Relaxed structures: Pm-3m NdCd(110) on Cm InGa3N4(010) [wurtzite (11-20)]

6 cells of NdCd(110) on 2 of InGa3N4(010), with [1-10] along [101]; the film is strained by −0.9% and −1.5% in the plane and +1.4% along its normal. The learned potential PET-MAD placed the film on the substrate, for up to three pairs of terminations. DFT then relaxed up to 6 Å on each side of the interface, with the rest of the substrate held and the rest of the film rigid, and the same atoms of each slab alone.

The interface (30 Cd, 84 Ga, 28 In, 112 N and 30 Nd atoms), relaxed in r2SCAN+rVV10:
284
Lattice="0.0513 10.6655 0 -11.3533 0 0 0 0 50.4" pbc="T T F"
N -10.36 0.773 7.647
N -4.683 0.773 7.647
In -8.589 5.261 7.8
In -2.912 5.261 7.8
N -10.483 6.091 7.805
N -4.807 6.091 7.805
N -8.458 3.227 7.859
N -2.781 3.227 7.859
N -8.556 8.745 7.988
N -2.88 8.745 7.988
Ga -10.171 2.551 8.101
Ga -4.495 2.551 8.101
Ga -8.717 10.587 8.071
Ga -3.04 10.587 8.071
Ga -10.195 7.874 8.152
Ga -4.518 7.874 8.152
In -5.723 0.019 9.322
In -0.046 0.019 9.322
N -7.429 6.105 9.35
N -1.753 6.105 9.35
Ga -7.537 2.658 9.438
Ga -1.86 2.658 9.438
Ga -5.654 5.362 9.388
Ga 0.023 5.362 9.388
N -7.704 0.702 9.464
N -2.027 0.702 9.464
N -5.66 3.348 9.45
N 0.016 3.348 9.45
Ga -7.525 8.039 9.459
Ga -1.849 8.039 9.459
N -5.664 8.57 9.517
N 0.013 8.57 9.517
N -10.336 0.766 11.031
N -4.659 0.766 11.031
In -8.471 5.346 11.049
In -2.795 5.346 11.049
Ga -8.561 0.013 11.104
Ga -2.885 0.013 11.104
Ga -10.383 2.702 11.117
Ga -4.706 2.702 11.117
N -8.482 3.216 11.095
N -2.806 3.216 11.095
N -10.496 5.998 11.072
N -4.82 5.998 11.072
Ga -10.376 7.957 11.127
Ga -4.699 7.957 11.127
N -8.503 8.668 11.112
N -2.826 8.668 11.112
In -11.351 0 12.71
In -5.675 0 12.71
N -7.682 0.67 12.71
N -2.005 0.67 12.71
Ga -7.573 2.625 12.71
Ga -1.897 2.625 12.71
N -5.691 3.346 12.71
N -0.014 3.346 12.71
Ga -5.679 5.354 12.71
Ga -0.003 5.354 12.71
N -7.439 6.117 12.71
N -1.763 6.117 12.71
Ga -7.538 8.043 12.71
Ga -1.861 8.043 12.71
N -11.31 8.541 12.71
N -5.633 8.541 12.71
Ga -8.543 0.021 14.342
Ga -2.867 0.021 14.342
N -10.303 0.784 14.342
N -4.627 0.784 14.342
Ga -10.402 2.711 14.342
Ga -4.725 2.711 14.342
N -8.497 3.208 14.342
N -2.821 3.208 14.342
In -8.487 5.333 14.342
In -2.811 5.333 14.342
N -10.494 6.002 14.342
N -4.818 6.002 14.342
Ga -10.386 7.957 14.342
Ga -4.709 7.957 14.342
N -8.504 8.679 14.342
N -2.827 8.679 14.342
In -11.351 0 15.974
In -5.675 0 15.974
N -7.682 0.67 15.974
N -2.005 0.67 15.974
Ga -7.573 2.625 15.974
Ga -1.897 2.625 15.974
N -5.691 3.346 15.974
N -0.014 3.346 15.974
Ga -5.679 5.354 15.974
Ga -0.003 5.354 15.974
N -7.439 6.117 15.974
N -1.763 6.117 15.974
Ga -7.538 8.043 15.974
Ga -1.861 8.043 15.974
N -11.31 8.541 15.974
N -5.633 8.541 15.974
Ga -8.543 0.021 17.605
Ga -2.867 0.021 17.605
N -10.303 0.784 17.605
N -4.627 0.784 17.605
Ga -10.402 2.711 17.605
Ga -4.725 2.711 17.605
N -8.497 3.208 17.605
N -2.821 3.208 17.605
In -8.487 5.333 17.605
In -2.811 5.333 17.605
N -10.494 6.002 17.605
N -4.818 6.002 17.605
Ga -10.386 7.957 17.605
Ga -4.709 7.957 17.605
N -8.504 8.679 17.605
N -2.827 8.679 17.605
In -11.351 0 19.237
In -5.675 0 19.237
N -7.682 0.67 19.237
N -2.005 0.67 19.237
Ga -7.573 2.625 19.237
Ga -1.897 2.625 19.237
N -5.691 3.346 19.237
N -0.014 3.346 19.237
Ga -5.679 5.354 19.237
Ga -0.003 5.354 19.237
N -7.439 6.117 19.237
N -1.763 6.117 19.237
Ga -7.538 8.043 19.237
Ga -1.861 8.043 19.237
N -11.31 8.541 19.237
N -5.633 8.541 19.237
Ga -8.543 0.021 20.869
Ga -2.867 0.021 20.869
N -10.303 0.784 20.869
N -4.627 0.784 20.869
Ga -10.402 2.711 20.869
Ga -4.725 2.711 20.869
N -8.497 3.208 20.869
N -2.821 3.208 20.869
In -8.487 5.333 20.869
In -2.811 5.333 20.869
N -10.494 6.002 20.869
N -4.818 6.002 20.869
Ga -10.386 7.957 20.869
Ga -4.709 7.957 20.869
N -8.504 8.679 20.869
N -2.827 8.679 20.869
In -11.351 0 22.5
In -5.675 0 22.5
N -7.682 0.67 22.5
N -2.005 0.67 22.5
Ga -7.573 2.625 22.5
Ga -1.897 2.625 22.5
N -5.691 3.346 22.5
N -0.014 3.346 22.5
Ga -5.679 5.354 22.5
Ga -0.003 5.354 22.5
N -7.439 6.117 22.5
N -1.763 6.117 22.5
Ga -7.538 8.043 22.5
Ga -1.861 8.043 22.5
N -11.31 8.541 22.5
N -5.633 8.541 22.5
Ga -8.543 0.021 24.132
Ga -2.867 0.021 24.132
N -10.303 0.784 24.132
N -4.627 0.784 24.132
Ga -10.402 2.711 24.132
Ga -4.725 2.711 24.132
N -8.497 3.208 24.132
N -2.821 3.208 24.132
In -8.487 5.333 24.132
In -2.811 5.333 24.132
N -10.494 6.002 24.132
N -4.818 6.002 24.132
Ga -10.386 7.957 24.132
Ga -4.709 7.957 24.132
N -8.504 8.679 24.132
N -2.827 8.679 24.132
Ga -7.536 2.623 25.691
Ga -1.912 2.634 25.737
N -5.675 3.339 25.743
N -0.041 3.341 25.707
Ga -0.021 5.347 25.748
Ga -7.496 8.044 25.696
Ga -1.865 8.031 25.732
N 0.019 8.564 25.7
In -5.623 0.025 25.848
In -0.003 0.022 25.816
N -7.648 0.677 25.757
N -2.03 0.681 25.786
Ga -5.656 5.348 25.787
N -7.42 6.115 25.793
N -1.801 6.097 25.838
N -5.609 8.557 25.756
N -8.507 3.283 27.208
N -8.483 8.719 27.245
Ga -10.35 2.699 27.261
N -10.476 6.033 27.328
Ga -10.332 7.979 27.259
Ga -8.516 0.072 27.409
Ga -4.782 2.704 27.378
N -2.869 3.264 27.369
Ga -4.757 7.928 27.387
N -2.85 8.701 27.361
Ga -2.84 0.063 27.471
N -10.301 0.779 27.471
In -8.457 5.398 27.484
N -4.836 5.968 27.48
N -4.639 0.766 27.598
In -2.776 5.397 27.597
Ga -7.689 2.721 28.82
Ga -1.657 2.688 28.767
N -11.27 3.4 28.783
Ga -1.661 8.205 28.832
N -11.175 8.603 28.824
Ga -7.629 8.111 28.853
N -1.933 0.795 29.047
N -5.758 3.264 29.008
Ga -11.248 5.336 28.992
N -7.702 0.752 29.065
N -5.653 8.401 29.057
Ga -5.727 5.26 29.167
In -11.163 0.021 29.308
N -7.537 6.132 29.269
N -1.71 6.241 29.288
In -5.664 10.551 29.287
Nd -3.894 2.245 30.405
Nd -3.81 7.53 30.529
Cd -8.813 4.834 30.759
Cd -8.655 10.01 30.833
Nd -10.982 7.595 30.935
Nd -10.908 2.628 31.02
Cd -2.035 10.166 31.171
Cd -1.971 4.826 31.259
Nd -7.161 2.017 31.449
Nd -7.023 7.315 31.439
Cd -4.947 4.896 31.77
Cd -4.922 10.272 31.918
Nd -10.658 10.28 33.53
Cd -4.9 2.196 33.796
Nd -10.672 5.011 33.788
Cd -1.315 2.214 33.878
Cd -1.344 7.539 33.851
Cd -4.889 7.573 33.863
Cd -9 2.257 34.102
Nd -7.041 4.86 34.122
Nd -3.082 4.883 34.149
Cd -8.917 7.609 34.078
Nd -7.056 10.243 34.136
Nd -2.996 10.232 34.174
Nd -10.781 2.242 36.747
Nd -6.997 2.242 36.747
Nd -3.212 2.242 36.747
Cd -8.876 4.909 36.747
Cd -5.092 4.909 36.747
Cd -1.307 4.909 36.747
Nd -10.756 7.575 36.747
Nd -6.971 7.575 36.747
Nd -3.187 7.575 36.747
Cd -8.851 10.241 36.747
Cd -5.066 10.241 36.747
Cd -1.282 10.241 36.747
Nd -10.773 4.907 39.456
Nd -6.989 4.907 39.456
Nd -3.204 4.907 39.456
Nd -10.747 10.24 39.456
Nd -6.963 10.24 39.456
Nd -3.178 10.24 39.456
Cd -8.887 2.242 39.843
Cd -5.102 2.242 39.843
Cd -1.318 2.242 39.843
Cd -8.861 7.575 39.843
Cd -5.077 7.575 39.843
Cd -1.292 7.575 39.843
Cd -8.875 4.914 42.166
Cd -5.09 4.914 42.166
Cd -1.306 4.914 42.166
Cd -8.849 10.246 42.166
Cd -5.065 10.246 42.166
Cd -1.28 10.246 42.166
Nd -10.783 2.244 42.545
Nd -6.998 2.244 42.545
Nd -3.214 2.244 42.545
Nd -10.757 7.577 42.545
Nd -6.973 7.577 42.545
Nd -3.188 7.577 42.545

The strained slab of Pm-3m NdCd(110) alone (30 Cd and 30 Nd atoms), relaxed in r2SCAN+rVV10:
60
Lattice="0.0513 10.6655 0 -11.3533 0 0 0 0 25.6" pbc="T T F"
Nd -10.78 2.258 7.444
Nd -6.996 2.258 7.444
Nd -3.211 2.258 7.444
Cd -8.875 4.925 7.435
Cd -5.091 4.924 7.435
Cd -1.306 4.925 7.435
Nd -10.755 7.591 7.444
Nd -6.97 7.591 7.444
Nd -3.186 7.591 7.444
Cd -8.849 10.257 7.435
Cd -5.065 10.257 7.435
Cd -1.281 10.257 7.435
Cd -8.888 2.258 10.092
Cd -5.104 2.258 10.092
Cd -1.32 2.258 10.092
Nd -10.767 4.924 10.091
Nd -6.983 4.924 10.091
Nd -3.198 4.925 10.091
Cd -8.863 7.591 10.093
Cd -5.078 7.591 10.092
Cd -1.293 7.591 10.093
Nd -10.742 10.258 10.091
Nd -6.957 10.257 10.091
Nd -3.173 10.257 10.091
Nd -10.78 2.258 12.793
Nd -6.996 2.258 12.793
Nd -3.212 2.258 12.793
Cd -8.875 4.924 12.793
Cd -5.091 4.924 12.793
Cd -1.306 4.924 12.793
Nd -10.755 7.59 12.793
Nd -6.97 7.59 12.793
Nd -3.186 7.59 12.793
Cd -8.85 10.257 12.793
Cd -5.065 10.257 12.793
Cd -1.281 10.257 12.793
Nd -10.772 4.922 15.502
Nd -6.988 4.922 15.502
Nd -3.203 4.922 15.502
Nd -10.746 10.255 15.502
Nd -6.962 10.255 15.502
Nd -3.178 10.255 15.502
Cd -8.886 2.257 15.888
Cd -5.101 2.257 15.888
Cd -1.317 2.257 15.888
Cd -8.86 7.59 15.888
Cd -5.076 7.59 15.888
Cd -1.291 7.59 15.888
Cd -8.874 4.929 18.212
Cd -5.089 4.929 18.212
Cd -1.305 4.929 18.212
Cd -8.848 10.262 18.212
Cd -5.064 10.262 18.212
Cd -1.279 10.262 18.212
Nd -10.782 2.26 18.59
Nd -6.997 2.26 18.59
Nd -3.213 2.26 18.59
Nd -10.756 7.593 18.59
Nd -6.972 7.593 18.59
Nd -3.187 7.593 18.59
